Relaxed crystal structures

HfNb3C4 (Pm-3m), relaxed in LDA:
{"group": "Pm-3m", "cell": {"a": 4.46}, "sites": [["Hf", "1a", 0, 0, 0], ["Nb", "3c", 0, 0.5, 0.5], ["C", "1b", 0.5, 0.5, 0.5], ["C", "3d", 0.5, 0, 0]]}
